Relaxed crystal structures

Cs2AuH2 (P-3m1), relaxed in rev-vdW-DF2:
{"group": "P-3m1", "cell": {"a": 5.646, "c": 6.616}, "sites": [["Cs", "2d", "1/3", "2/3", 0.2519], ["Au", "1a", 0, 0, 0], ["H", "2c", 0, 0, 0.2508]]}

Ti2AuH2 (I4/mmm), relaxed in r2SCAN:
{"group": "I4/mmm", "cell": {"a": 3.023, "c": 12.107}, "sites": [["Ti", "4e", 0, 0, 0.3468], ["Au", "2a", 0, 0, 0], ["H", "4d", 0, 0.5, 0.25]]}

Ti2CuH2 (I4/mmm), relaxed in rev-vdW-DF2:
{"group": "I4/mmm", "cell": {"a": 3.147, "c": 10.098}, "sites": [["Ti", "4e", 0, 0, 0.3559], ["Cu", "2a", 0, 0, 0], ["H", "4d", 0, 0.5, 0.25]]}

Zr2CuH2 (I4/mmm), relaxed in rev-vdW-DF2:
{"group": "I4/mmm", "cell": {"a": 3.241, "c": 11.824}, "sites": [["Zr", "4e", 0, 0, 0.3619], ["Cu", "2a", 0, 0, 0], ["H", "4d", 0, 0.5, 0.25]]}

Ti2AuH2 (I4/mmm), relaxed in rev-vdW-DF2:
{"group": "I4/mmm", "cell": {"a": 2.943, "c": 12.589}, "sites": [["Ti", "4e", 0, 0, 0.3453], ["Au", "2a", 0, 0, 0], ["H", "4d", 0, 0.5, 0.25]]}

Ti2AgH2 (I4/mmm), relaxed in rev-vdW-DF2:
{"group": "I4/mmm", "cell": {"a": 2.893, "c": 13.099}, "sites": [["Ti", "4e", 0, 0, 0.3426], ["Ag", "2a", 0, 0, 0], ["H", "4d", 0, 0.5, 0.25]]}

Zr2AgH2 (I4/mmm), relaxed in rev-vdW-DF2:
{"group": "I4/mmm", "cell": {"a": 3.243, "c": 12.777}, "sites": [["Zr", "4e", 0, 0, 0.3537], ["Ag", "2a", 0, 0, 0], ["H", "4d", 0, 0.5, 0.25]]}

Ti2PtH2 (I4/mmm), relaxed in rev-vdW-DF2:
{"group": "I4/mmm", "cell": {"a": 2.88, "c": 12.438}, "sites": [["Ti", "4e", 0, 0, 0.3491], ["Pt", "2a", 0, 0, 0], ["H", "4d", 0, 0.5, 0.25]]}

Na2RhH2 (I4/mmm), relaxed in rev-vdW-DF2:
{"group": "I4/mmm", "cell": {"a": 3.346, "c": 11.587}, "sites": [["Na", "4e", 0, 0, 0.3555], ["Rh", "2a", 0, 0, 0], ["H", "4e", 0, 0, 0.1479]]}

Ti2ZnH2 (I4/mmm), relaxed in rev-vdW-DF2:
{"group": "I4/mmm", "cell": {"a": 2.972, "c": 11.753}, "sites": [["Ti", "4e", 0, 0, 0.3525], ["Zn", "2a", 0, 0, 0], ["H", "4d", 0, 0.5, 0.25]]}

Ti2CdH2 (I4/mmm), relaxed in rev-vdW-DF2:
{"group": "I4/mmm", "cell": {"a": 2.98, "c": 13.025}, "sites": [["Ti", "4e", 0, 0, 0.3407], ["Cd", "2a", 0, 0, 0], ["H", "4d", 0, 0.5, 0.25]]}

Ti2HgH2 (I4/mmm), relaxed in rev-vdW-DF2:
{"group": "I4/mmm", "cell": {"a": 3.017, "c": 12.697}, "sites": [["Ti", "4e", 0, 0, 0.3421], ["Hg", "2a", 0, 0, 0], ["H", "4d", 0, 0.5, 0.25]]}

Ti2RhH2 (I4/mmm), relaxed in rev-vdW-DF2:
{"group": "I4/mmm", "cell": {"a": 2.934, "c": 11.755}, "sites": [["Ti", "4e", 0, 0, 0.3559], ["Rh", "2a", 0, 0, 0], ["H", "4d", 0, 0.5, 0.25]]}

Ti2IrH2 (I4/mmm), relaxed in rev-vdW-DF2:
{"group": "I4/mmm", "cell": {"a": 2.93, "c": 11.849}, "sites": [["Ti", "4e", 0, 0, 0.3559], ["Ir", "2a", 0, 0, 0], ["H", "4d", 0, 0.5, 0.25]]}
